Relaxed point defects in CdSrCa2O4 (I4/mmm)

Each is one defect in a periodic cell, named by the atoms that it adds and removes. Nearby atoms may have rearranged, and its site needn't be the most stable one. Unless it was free, the lattice is the bulk crystal's, which may come from another functional.

Na in place of one Ca atom (Ca15Cd8NaO32Sr8, charge -1), loosely relaxed in r2SCAN:
64
Lattice="-9.7996 0 0 0 -9.7996 0 -4.8998 -4.8998 9.6188" pbc="T T T"
Cd -0.001 -9.771 0.002
Sr -2.419 -7.351 0.035
Sr -7.381 -7.345 0.038
Cd -4.901 -4.912 0
Cd 0 -4.923 0.001
Sr -7.36 -2.452 0.002
Sr -2.439 -2.451 0.003
O -4.9 -2.45 0.002
O -9.797 -9.885 2.294
O -4.899 -9.812 2.312
O -4.899 -4.891 2.316
O -9.8 -4.818 2.292
Ca -7.373 -9.769 2.4
Ca -2.423 -9.769 2.4
Ca -4.899 -7.35 2.407
Na -9.797 -7.345 2.401
Ca -7.374 -4.923 2.399
Ca -2.423 -4.924 2.399
Ca -9.8 -2.451 2.395
Ca -4.9 -2.452 2.4
O -7.267 -7.349 2.507
O -2.535 -7.348 2.505
O -7.34 -2.449 2.487
O -2.461 -2.449 2.488
O -9.799 -12.247 4.817
Sr -9.802 -9.766 4.767
O -7.353 -9.81 4.806
Sr -4.901 -9.787 4.795
O -2.449 -9.81 4.808
Cd -12.223 -7.348 4.798
Cd -7.374 -7.346 4.799
O -4.9 -7.348 4.831
Sr -9.8 -4.929 4.761
O -7.351 -4.895 4.809
Sr -4.9 -4.908 4.796
O -2.45 -4.889 4.807
Cd -12.236 -2.448 4.801
Cd -7.363 -2.448 4.799
O -4.901 -2.448 4.796
O -9.803 -7.348 4.904
O -12.244 -12.248 7.131
O -7.355 -12.247 7.129
O -12.252 -7.347 7.133
O -7.348 -7.347 7.133
Ca -9.799 -12.25 7.211
Ca -4.901 -12.247 7.193
Ca -12.246 -9.798 7.211
Ca -7.353 -9.797 7.209
Ca -9.8 -7.353 7.223
Ca -4.899 -7.348 7.213
Ca -12.244 -4.896 7.209
Ca -7.351 -4.894 7.211
O -9.799 -9.807 7.287
O -4.9 -9.797 7.284
O -9.798 -4.897 7.285
O -4.898 -4.901 7.285
O -4.899 -12.252 9.507
Cd -9.799 -14.685 9.616
O -9.799 -12.248 9.603
O -12.238 -9.798 9.61
O -7.359 -9.802 9.61
O -4.9 -7.351 9.593
O -12.236 -4.898 9.609
O -7.362 -4.898 9.612

Na in place of one Ca atom (Ca15Cd8NaO32Sr8, charge +1), loosely relaxed in r2SCAN:
64
Lattice="-9.7996 0 0 0 -9.7996 0 -4.8998 -4.8998 9.6188" pbc="T T T"
Sr -7.38 -7.392 0.07
Sr -2.419 -7.393 0.069
O -9.793 -8.714 1.336
O -4.899 -4.851 2.236
O -4.9 -9.774 2.262
O -9.8 -4.774 2.288
O -9.801 -9.763 2.417
Ca -7.373 -9.72 2.367
Ca -2.431 -9.721 2.37
Ca -4.898 -7.32 2.401
Ca -7.379 -4.893 2.39
Ca -2.422 -4.893 2.388
Ca -9.798 -2.45 2.415
Ca -4.899 -2.412 2.367
O -7.243 -7.29 2.521
O -2.553 -7.29 2.521
O -7.371 -2.396 2.453
O -2.427 -2.394 2.455
Na -9.799 -7.091 2.727
Sr -4.9 -9.764 4.727
Sr -4.899 -4.908 4.703
O -4.9 -2.43 4.737
Cd -12.218 -12.218 4.77
O -9.799 -12.197 4.81
Cd -7.381 -12.217 4.769
O -7.352 -9.812 4.784
O -2.447 -9.813 4.786
Cd -12.229 -7.333 4.803
Cd -7.372 -7.332 4.803
O -4.9 -7.338 4.81
Sr -9.798 -4.877 4.793
O -7.353 -4.829 4.778
O -2.444 -4.828 4.776
Sr -9.799 -9.725 4.879
O -9.8 -7.306 4.963
Ca -4.899 -12.237 6.961
Ca -4.897 -7.385 7.109
O -12.279 -7.347 7.12
O -7.316 -7.345 7.12
O -12.301 -12.24 7.174
Ca -9.799 -12.244 7.222
O -7.298 -12.238 7.173
Ca -12.275 -9.817 7.203
Ca -7.33 -9.815 7.201
Ca -9.797 -7.326 7.239
Ca -12.227 -4.879 7.151
Ca -7.373 -4.879 7.153
O -4.9 -4.834 7.159
O -4.901 -9.852 7.275
O -9.802 -9.808 7.347
O -9.8 -4.865 7.281
Cd -4.899 -5.146 9.295
O -12.25 -4.919 9.536
O -7.347 -4.92 9.539
O -9.799 -12.227 9.61
O -12.398 -9.852 9.596
O -7.199 -9.853 9.594
Cd -9.8 -9.807 9.608
Cd -4.899 -9.629 9.607
Sr -12.224 -7.361 9.606
O -9.801 -7.373 9.609
Sr -7.377 -7.363 9.607
O -4.9 -7.33 9.583
Cd -9.798 -4.904 9.585
